Relaxed point defects in Zn7Sb2O12 (C2/c)

Each is one defect in a periodic cell, named by the atoms that it adds and removes. Nearby atoms may have rearranged, and its site needn't be the most stable one. Unless it was free, the lattice is the bulk crystal's, which may come from another functional.

One O vacancy (O47Sb8Zn28), relaxed in r2SCAN:
83
Lattice="8.597 0 0.0176 8.597 8.646 0.0176 13.277 0 12.8371" pbc="T T T"
Zn 6.46 6.47 0.014
Zn 8.578 0.003 0.054
O 8.74 2.003 0.103
Zn 12.91 4.32 0.055
O 13.044 6.313 0.078
O 10.791 8.635 0.142
O 6.514 4.31 0.178
Zn 5.34 1.254 1.005
Zn 9.579 5.526 1.077
O 10.78 1.919 2.117
Zn 8.654 2.105 2.107
O 15.041 6.261 2.143
Zn 12.929 6.373 2.073
Sb 10.778 8.595 2.108
O 6.554 2.292 2.211
Sb 6.499 4.278 2.158
O 13.112 4.306 2.179
O 10.872 6.624 2.195
O 17.412 8.632 2.193
O 12.842 8.597 2.267
O 8.531 4.287 2.391
Zn 11.937 3.092 3.205
Zn 16.225 7.419 3.22
O 8.665 2.209 4.169
O 10.772 4.298 4.215
O 15.174 4.252 4.187
O 12.955 6.614 4.228
O 19.59 8.598 4.186
O 13.073 1.909 4.334
Zn 6.622 2.039 4.317
Zn 10.885 6.346 4.282
O 17.406 6.325 4.312
Sb 13.042 8.582 4.316
O 15.01 8.609 4.263
Sb 17.333 4.242 4.581
Zn 9.895 1.257 5.384
Zn 14.221 5.558 5.4
O 15.089 1.979 6.347
Zn 11.125 4.335 6.279
Zn 17.413 6.669 6.32
O 21.628 8.611 6.313
Zn 13.062 2.133 6.424
O 19.37 6.271 6.358
Zn 15.208 8.621 6.419
O 11.029 2.371 6.496
O 15.405 6.621 6.501
O 8.831 0.06 6.577
O 13.153 4.349 6.586
Zn 20.547 7.381 7.424
Zn 16.039 2.876 7.671
Zn 19.544 2.302 8.5
O 13.106 2.405 8.53
Zn 23.869 6.59 8.503
O 17.391 6.722 8.521
O 15.448 0.042 8.619
Sb 17.42 0.043 8.562
O 19.745 4.35 8.639
Sb 21.701 4.385 8.573
O 10.876 0.055 8.665
O 17.487 2.031 8.664
O 15.181 4.362 8.685
O 21.804 6.355 8.65
Zn 18.552 5.573 9.641
Zn 14.236 1.233 9.671
O 13.068 0.018 10.649
O 17.638 0.045 10.595
O 19.628 2.033 10.624
O 17.363 4.35 10.644
O 21.94 4.373 10.608
O 23.92 6.357 10.628
Sb 19.701 0.057 10.744
O 15.429 2.413 10.711
O 19.733 6.731 10.722
Zn 17.574 2.289 10.796
Sb 23.998 4.389 10.781
Zn 21.864 6.603 10.809
Zn 20.838 3.083 11.895
Zn 25.137 7.401 11.887
O 19.689 0.029 12.701
O 23.977 4.352 12.733
Zn 15.433 2.158 12.839
O 17.45 2.332 12.76
O 21.75 6.644 12.788
